Relaxed surfaces of Os4AlSi3 (P4/mmm)

Miller indices refer to the conventional cell with roughly a = 2.9 Å, c = 23.7 Å. A slab's termination, or an adsorbate's site, needn't be the most stable one. Unless it was free, the lattice is the bulk crystal's, which may come from another functional.

A (001) slab (4 Al, 16 Os and 12 Si atoms), relaxed in PBEsol with the first 22 atoms held:
32
Lattice="4.1626 0 0 0 4.1626 0 0 0 38.0441" pbc="T T F"
Os 0 0 11.579
Os 2.081 2.081 11.579
Si 2.081 0 13.074
Si 0 2.081 13.074
Os 0 0 14.494
Os 2.081 2.081 14.494
Si 2.081 0 16.051
Si 0 2.081 16.051
Os 0 0 17.386
Os 2.081 2.081 17.386
Al 2.081 0 19.002
Al 0 2.081 19.002
Os 0 0 20.492
Os 2.081 2.081 20.492
Al 2.081 0 21.982
Al 0 2.081 21.982
Os 0 0 23.598
Os 2.081 2.081 23.598
Si 2.081 0 24.933
Si 0 2.081 24.933
Os 0 0 26.49
Os 2.081 2.081 26.49
Si 2.081 0 7.496
Os 0 0 8.71
Os 2.081 2.081 8.71
Si 0 2.081 9.971
Si 2.081 0 10.16
Si 0 2.081 27.885
Si 2.081 0 28.074
Os 0 0 29.352
Os 2.081 2.081 29.352
Si 0 2.081 30.557

A (001) slab (2 Al, 8 Os and 6 Si atoms), relaxed in PBEsol with the first 10 atoms held:
16
Lattice="2.9434 0 0 0 2.9434 0 0 0 36.4282" pbc="T T F"
Si 1.472 1.472 11.502
Os 0 0 12.997
Si 1.472 1.472 14.446
Os 0 0 15.916
Si 1.472 1.472 17.386
Os 0 0 18.835
Si 1.472 1.472 20.33
Os 0 0 21.75
Si 1.472 1.472 23.307
Os 0 0 24.642
Os 0 0 7.288
Si 1.472 1.472 8.506
Os 0 0 10.107
Al 1.472 1.472 26.248
Os 0 0 27.775
Al 1.472 1.472 29.106

A (108) slab (10 Al, 40 Os and 30 Si atoms), relaxed in PBEsol:
80
Lattice="2.9434 0 0 0 33.3835 0 0 0 22.9346" pbc="T T F"
Al 1.472 21.05 7.04
Al 1.472 16.68 7.084
Os 0 18.893 7.215
Si 1.472 25.257 7.179
Si 1.472 29.371 7.237
Si 1.472 0.114 7.273
Si 1.472 4.237 7.329
Si 1.472 12.473 7.339
Os 0 14.463 7.279
Os 0 23.26 7.312
Si 1.472 8.346 7.372
Os 0 27.308 7.373
Os 0 31.432 7.409
Os 0 2.175 7.455
Os 0 6.293 7.501
Os 0 10.378 7.503
Si 1.472 23.095 9.249
Os 0 16.796 9.272
Al 1.472 18.9 9.272
Os 0 21.08 9.34
Si 1.472 27.269 9.33
Si 1.472 2.162 9.411
Os 0 12.498 9.427
Al 1.472 14.678 9.362
Os 0 25.213 9.384
Os 0 29.344 9.413
Si 1.472 31.408 9.366
Os 0 0.091 9.453
Os 0 4.224 9.499
Si 1.472 6.303 9.471
Os 0 8.343 9.539
Si 1.472 10.487 9.481
Si 1.472 20.994 11.318
Al 1.472 16.796 11.359
Os 0 18.981 11.446
Os 0 23.117 11.382
Si 1.472 25.175 11.398
Os 0 27.261 11.43
Si 1.472 29.324 11.446
Si 1.472 0.072 11.489
Os 0 2.136 11.505
Si 1.472 4.221 11.537
Os 0 10.416 11.489
Os 0 14.698 11.467
Os 0 31.39 11.467
Os 0 6.279 11.553
Si 1.472 8.402 11.616
Al 1.472 12.601 11.576
Os 0 21.054 13.396
Os 0 25.172 13.435
Os 0 0.052 13.522
Os 0 16.899 13.508
Si 1.472 18.91 13.454
Si 1.472 23.094 13.464
Si 1.472 27.235 13.524
Os 0 29.306 13.482
Si 1.472 2.128 13.604
Os 0 4.183 13.551
Os 0 8.317 13.594
Al 1.472 14.719 13.572
Si 1.472 31.372 13.569
Si 1.472 6.302 13.686
Al 1.472 10.496 13.663
Os 0 12.6 13.662
Os 0 19.018 15.432
Os 0 23.104 15.434
Os 0 27.222 15.48
Os 0 31.348 15.525
Os 0 2.089 15.562
Os 0 6.136 15.622
Si 1.472 16.923 15.595
Si 1.472 21.05 15.562
Si 1.472 25.16 15.606
Si 1.472 0.026 15.698
Os 0 10.503 15.72
Os 0 14.934 15.655
Si 1.472 29.283 15.661
Si 1.472 4.14 15.756
Al 1.472 8.347 15.895
Al 1.472 12.717 15.85

A (110) slab (10 Al, 40 Os and 30 Si atoms), relaxed in PBEsol:
80
Lattice="4.1626 0 0 0 23.6641 0 0 0 22.7052" pbc="T T F"
Al 0 1.511 7.071
Si 0 4.461 7.129
Si 0 19.203 7.129
Al 0 22.153 7.071
Os 2.081 0 7.185
Os 2.081 3.09 7.231
Si 0 7.414 7.153
Si 0 10.348 7.152
Si 0 13.316 7.152
Si 0 16.25 7.153
Os 2.081 20.574 7.231
Os 2.081 5.972 7.317
Os 2.081 8.891 7.306
Os 2.081 11.832 7.299
Os 2.081 14.773 7.306
Os 2.081 17.693 7.317
Al 2.081 1.496 9.244
Al 2.081 22.168 9.244
Os 0 0 9.261
Os 0 3.122 9.291
Si 2.081 4.455 9.257
Os 0 6.019 9.331
Si 2.081 7.432 9.269
Os 0 8.926 9.322
Si 2.081 10.368 9.253
Os 0 11.832 9.315
Si 2.081 13.296 9.253
Os 0 14.738 9.322
Si 2.081 16.232 9.269
Os 0 17.645 9.331
Si 2.081 19.209 9.257
Os 0 20.542 9.291
Os 2.081 0 11.353
Al 0 1.482 11.353
Os 2.081 3.084 11.353
Si 0 4.453 11.353
Os 2.081 5.961 11.353
Si 0 7.434 11.353
Os 2.081 8.897 11.353
Si 0 10.371 11.353
Os 2.081 11.832 11.353
Si 0 13.293 11.353
Os 2.081 14.767 11.353
Si 0 16.23 11.353
Os 2.081 17.703 11.353
Si 0 19.212 11.353
Os 2.081 20.58 11.353
Al 0 22.182 11.353
Os 0 0 13.444
Os 0 3.122 13.414
Si 2.081 4.455 13.449
Os 0 6.019 13.374
Si 2.081 7.432 13.436
Os 0 8.926 13.383
Os 0 11.832 13.39
Os 0 14.738 13.383
Si 2.081 16.232 13.436
Os 0 17.645 13.374
Si 2.081 19.209 13.449
Os 0 20.542 13.414
Al 2.081 1.496 13.461
Si 2.081 10.368 13.452
Si 2.081 13.296 13.452
Al 2.081 22.168 13.461
Os 2.081 5.972 15.388
Os 2.081 8.891 15.399
Os 2.081 11.832 15.406
Os 2.081 14.773 15.399
Os 2.081 17.693 15.388
Os 2.081 0 15.52
Os 2.081 3.09 15.474
Os 2.081 20.574 15.474
Al 0 1.511 15.635
Si 0 4.461 15.576
Si 0 7.414 15.553
Si 0 10.348 15.553
Si 0 13.316 15.553
Si 0 16.25 15.553
Si 0 19.203 15.576
Al 0 22.153 15.635

A (111) slab (10 Al, 40 Os and 30 Si atoms), relaxed in PBEsol with the first 30 atoms held:
80
Lattice="4.1626 0 0 2.0813 23.7555 0 0 0 24.6177" pbc="T T F"
Al 2.081 1.12 10.431
Os 4.163 2.729 10.572
Si 2.081 4.06 10.689
Os 4.163 5.61 10.825
Si 2.081 7.025 10.95
Os 4.163 8.514 11.081
Si 2.081 9.957 11.208
Os 4.163 11.422 11.337
Si 2.081 12.886 11.465
Os 4.163 14.33 11.592
Si 2.081 15.819 11.723
Os 4.163 17.233 11.848
Si 2.081 18.784 11.984
Os 4.163 20.114 12.101
Al 2.081 21.724 12.243
Os 4.163 23.208 12.373
Al 4.163 0.937 12.504
Os 2.081 2.547 12.645
Si 4.163 3.877 12.762
Os 2.081 5.428 12.899
Si 4.163 6.843 13.023
Os 2.081 8.332 13.154
Si 4.163 9.775 13.281
Os 2.081 11.24 13.41
Si 4.163 12.704 13.539
Os 2.081 14.147 13.666
Si 4.163 15.636 13.797
Os 2.081 17.051 13.921
Si 4.163 18.602 14.057
Os 2.081 19.932 14.174
Si 2.082 13.27 7.327
Os 4.163 12.018 7.392
Os 4.163 14.788 7.597
Si 2.081 16.244 7.557
Os 4.163 17.676 7.832
Si 2.081 19.182 7.752
Os 4.163 20.529 7.993
Al 2.081 22.099 7.961
Al 4.162 1.329 8.224
Os 4.163 23.583 8.231
Os 2.081 2.872 8.537
Si 4.162 4.241 8.525
Si 4.162 7.165 8.808
Os 2.081 5.712 8.851
Si 4.163 10.145 9.008
Os 2.081 8.638 9.109
Os 2.082 11.568 9.342
Si 4.163 13.089 9.442
Os 2.081 14.522 9.569
Si 4.163 16.034 9.656
Os 2.081 17.416 9.842
Si 4.163 18.981 9.891
Os 2.081 20.294 10.042
Al 4.163 21.91 10.15
Os 2.081 23.394 10.292
Al 4.163 21.536 14.344
Os 2.082 23.023 14.455
Al 2.081 0.755 14.604
Os 4.163 2.365 14.698
Si 2.081 3.699 14.848
Os 4.162 5.25 14.895
Si 2.081 6.669 15.077
Os 4.162 8.151 15.139
Si 2.081 9.644 15.477
Os 4.163 11.055 15.467
Os 4.162 13.98 15.641
Si 2.081 12.529 15.706
Si 2.081 15.453 15.919
Os 4.163 16.915 15.89
Si 2.081 18.402 16.202
Os 4.163 19.774 16.215
Al 2.081 21.337 16.517
Os 4.163 22.847 16.527
Os 2.081 2.162 16.749
Al 4.163 0.587 16.779
Os 2.081 5.013 16.897
Si 4.163 3.506 16.986
Os 2.081 7.887 17.14
Si 4.162 6.384 17.227
Si 4.162 9.293 17.302
